Relaxed crystal structures

Rh6PbAs4 (P-6m2), relaxed in r2SCAN:
{"group": "P-6m2", "cell": {"a": 7.328, "c": 3.725}, "sites": [["Pb", "1a", 0, 0, 0], ["Rh", "3j", 0.5336, 0.4664, 0], ["Rh", "3k", 0.1961, 0.8039, 0.5], ["As", "1c", "1/3", "2/3", 0], ["As", "3k", 0.8069, 0.1931, 0.5]]}

Rh6BiAs4 (P-6m2), relaxed in r2SCAN:
{"group": "P-6m2", "cell": {"a": 7.34, "c": 3.714}, "sites": [["Bi", "1a", 0, 0, 0], ["Rh", "3j", 0.5323, 0.4677, 0], ["Rh", "3k", 0.1902, 0.8098, 0.5], ["As", "1c", "1/3", "2/3", 0], ["As", "3k", 0.8055, 0.1945, 0.5]]}

ThRh6As4 (P-6m2), relaxed in r2SCAN:
{"group": "P-6m2", "cell": {"a": 7.202, "c": 3.896}, "sites": [["Th", "1a", 0, 0, 0], ["Rh", "3j", 0.5323, 0.4677, 0], ["Rh", "3k", 0.1957, 0.8043, 0.5], ["As", "1c", "1/3", "2/3", 0], ["As", "3k", 0.807, 0.193, 0.5]]}

Rh6GeBiAs3 (P-6m2), relaxed in r2SCAN:
{"group": "P-6m2", "cell": {"a": 7.35, "c": 3.687}, "sites": [["Bi", "1a", 0, 0, 0], ["Rh", "3j", 0.5335, 0.4665, 0], ["Rh", "3k", 0.1899, 0.8101, 0.5], ["Ge", "1c", "1/3", "2/3", 0], ["As", "3k", 0.8044, 0.1956, 0.5]]}

Rh6PbSbAs3 (P-6m2), relaxed in r2SCAN:
{"group": "P-6m2", "cell": {"a": 7.538, "c": 3.657}, "sites": [["Pb", "1a", 0, 0, 0], ["Rh", "3j", 0.5374, 0.4626, 0], ["Rh", "3k", 0.1829, 0.8171, 0.5], ["Sb", "1c", "1/3", "2/3", 0], ["As", "3k", 0.8052, 0.1948, 0.5]]}

Rh6PbAs4 (P-6m2), relaxed in PBE:
{"group": "P-6m2", "cell": {"a": 7.37, "c": 3.762}, "sites": [["Pb", "1a", 0, 0, 0], ["Rh", "3j", 0.5338, 0.4662, 0], ["Rh", "3k", 0.1966, 0.8034, 0.5], ["As", "1c", "1/3", "2/3", 0], ["As", "3k", 0.8064, 0.1936, 0.5]]}

PaRh6As4 (P-6m2), relaxed in PBE:
{"group": "P-6m2", "cell": {"a": 7.266, "c": 3.846}, "sites": [["Pa", "1a", 0, 0, 0], ["Rh", "3j", 0.5315, 0.4685, 0], ["Rh", "3k", 0.1905, 0.8095, 0.5], ["As", "1c", "1/3", "2/3", 0], ["As", "3k", 0.8074, 0.1926, 0.5]]}

Rh6TlAs4 (P-6m2), relaxed in r2SCAN:
{"group": "P-6m2", "cell": {"a": 7.359, "c": 3.68}, "sites": [["Tl", "1a", 0, 0, 0], ["Rh", "3j", 0.535, 0.465, 0], ["Rh", "3k", 0.1976, 0.8024, 0.5], ["As", "1c", "1/3", "2/3", 0], ["As", "3k", 0.8081, 0.1919, 0.5]]}

Rh6PbGeAs3 (P-6m2), relaxed in r2SCAN:
{"group": "P-6m2", "cell": {"a": 7.346, "c": 3.69}, "sites": [["Pb", "1a", 0, 0, 0], ["Rh", "3j", 0.5349, 0.4651, 0], ["Rh", "3k", 0.1954, 0.8046, 0.5], ["Ge", "1c", "1/3", "2/3", 0], ["As", "3k", 0.8064, 0.1936, 0.5]]}

Rh6Bi2As3 (P-6m2), relaxed in PBE:
{"group": "P-6m2", "cell": {"a": 7.746, "c": 3.633}, "sites": [["Bi", "1a", 0, 0, 0], ["Rh", "3j", 0.5393, 0.4607, 0], ["Rh", "3k", 0.1703, 0.8297, 0.5], ["Bi", "1c", "1/3", "2/3", 0], ["As", "3k", 0.8031, 0.1969, 0.5]]}

Rh6BiSbAs3 (P-6m2), relaxed in r2SCAN:
{"group": "P-6m2", "cell": {"a": 7.551, "c": 3.651}, "sites": [["Bi", "1a", 0, 0, 0], ["Rh", "3j", 0.5367, 0.4633, 0], ["Rh", "3k", 0.1788, 0.8212, 0.5], ["Sb", "1c", "1/3", "2/3", 0], ["As", "3k", 0.8041, 0.1959, 0.5]]}

Rh6BiSbAs3 (P-6m2), relaxed in PBE:
{"group": "P-6m2", "cell": {"a": 7.595, "c": 3.685}, "sites": [["Bi", "1a", 0, 0, 0], ["Rh", "3j", 0.5367, 0.4633, 0], ["Rh", "3k", 0.1796, 0.8204, 0.5], ["Sb", "1c", "1/3", "2/3", 0], ["As", "3k", 0.8038, 0.1962, 0.5]]}
